Relaxed structures: AgZnGaSe3

In AgZnGaSe3, a fraction x of the Ga atoms was replaced by Al. Every composition used one cell of 12 atoms with 2 of these sites, and the atoms and the lattice relaxed.

AgZnGaSe3 (P1), relaxed in HSE06 (our DFT code):
12
Lattice="-2.0143 6.8124 0.0153 2.0133 4.2307 -5.3487 -4.0263 -2.5807 -5.3635" pbc="T T T"
Se -2.013 5.486 -7.712
Zn -4.026 1.113 -7.094
Zn -2.013 7.925 -7.079
Se -2.012 1.603 -5.76
Se 0.001 8.415 -5.745
Ag -2.016 4.23 -5.366
Se -4.028 4.957 -3.808
Se -0.001 4.956 -3.808
Ga -2.013 0.498 -3.612
Ga 0 7.31 -3.597
Se 0.001 1.254 -2.364
Ag -2.017 6.811 -0.002

AgZnGaSe3 (started in P1), relaxed in PBEsol (our DFT code):
{"group": "Cm", "cell": {"a": 13.453, "b": 3.999, "c": 5.857, "beta": 115.68}, "sites": [["Ag", "2a", 0.0006, 0, 0.0025], ["Ga", "2a", 0.1643, 0.5, 0.6739], ["Se", "2a", 0.1741, 0, 0.4342], ["Se", "2a", 0.3243, 0.5, 0.0788], ["Se", "2a", 0.4975, 0, 0.718], ["Zn", "2a", 0.3326, 0, 0.3248]]}

AgZnGaSe3 (started in P1), relaxed in r2SCAN (our DFT code):
{"group": "Cm", "cell": {"a": 13.56, "b": 4.008, "c": 5.928, "beta": 115.79}, "sites": [["Ag", "2a", 0.0006, 0, 0.0049], ["Ga", "2a", 0.1642, 0.5, 0.674], ["Se", "2a", 0.176, 0, 0.4402], ["Se", "2a", 0.3217, 0.5, 0.0769], ["Se", "2a", 0.4981, 0, 0.7122], ["Zn", "2a", 0.3326, 0, 0.3242]]}

Ag2Zn2AlGaSe6 (P1), relaxed in PBEsol (our DFT code):
12
Lattice="-1.9967 6.7234 0.003 1.9967 4.1853 -5.2721 -3.9931 -2.538 -5.2749" pbc="T T T"
Se -2.001 5.427 -7.577
Zn -3.997 1.109 -6.989
Zn -1.993 7.837 -6.98
Se -1.997 1.627 -5.692
Se 0.001 8.327 -5.669
Ag -1.99 4.194 -5.29
Se -3.994 4.861 -3.788
Se 0 4.89 -3.772
Ga -1.995 0.491 -3.565
Al -0.001 7.229 -3.536
Se 0.005 1.235 -2.298
Ag -2.005 6.715 -0.01

Ag2Zn2AlGaSe6 (P1), relaxed in r2SCAN (our DFT code):
12
Lattice="-2.0005 6.7788 0.0161 2.0003 4.2094 -5.3223 -4.0007 -2.5692 -5.3384" pbc="T T T"
Se -2.007 5.467 -7.681
Zn -4.005 1.108 -7.063
Zn -1.996 7.889 -7.041
Se -2.001 1.597 -5.742
Se 0 8.352 -5.706
Ag -1.989 4.21 -5.35
Se -4.002 4.917 -3.792
Se 0.001 4.951 -3.773
Ga -1.999 0.488 -3.601
Al -0.001 7.284 -3.561
Se 0.007 1.253 -2.353
Ag -2.012 6.763 -0.009

Ag2Zn2AlGaSe6 (P1), relaxed in BEEF-vdW (VASP):
12
Lattice="-2.0365 6.9053 0.0248 2.0401 4.2825 -5.4186 -4.0767 -2.6249 -5.4423" pbc="T T T"
Se -2.054 5.551 -7.83
Zn -4.086 1.117 -7.197
Zn -2.041 8.019 -7.167
Se -2.042 1.627 -5.85
Se -0.003 8.495 -5.797
Ag -2.012 4.292 -5.435
Se -4.07 5.004 -3.858
Se 0.009 5.056 -3.835
Ga -2.035 0.49 -3.675
Al 0 7.419 -3.623
Se 0.019 1.267 -2.404
Ag -2.044 6.888 0.01

AgZnAlSe3 (P1), relaxed in HSE06 (our DFT code):
12
Lattice="-2.0056 6.7997 0.0187 2.0063 4.2207 -5.3318 -4.0112 -2.5793 -5.3499" pbc="T T T"
Se -2.004 5.466 -7.713
Zn -4.011 1.109 -7.075
Zn -2.005 7.908 -7.056
Se -2.005 1.58 -5.729
Se 0.001 8.38 -5.711
Ag -2.007 4.216 -5.351
Se -4.012 4.966 -3.787
Se -0.001 4.966 -3.787
Al -2.005 0.498 -3.595
Al 0.001 7.298 -3.577
Se 0.001 1.246 -2.382
Ag -2.007 6.795 0

AgZnAlSe3 (started in P1), relaxed in PBEsol (our DFT code):
{"group": "Cm", "cell": {"a": 13.441, "b": 3.988, "c": 5.848, "beta": 115.76}, "sites": [["Ag", "2a", 0.0005, 0, 0.0033], ["Al", "2a", 0.164, 0.5, 0.6727], ["Se", "2a", 0.1749, 0, 0.4388], ["Se", "2a", 0.3227, 0.5, 0.0762], ["Se", "2a", 0.4985, 0, 0.7167], ["Zn", "2a", 0.3329, 0, 0.3247]]}
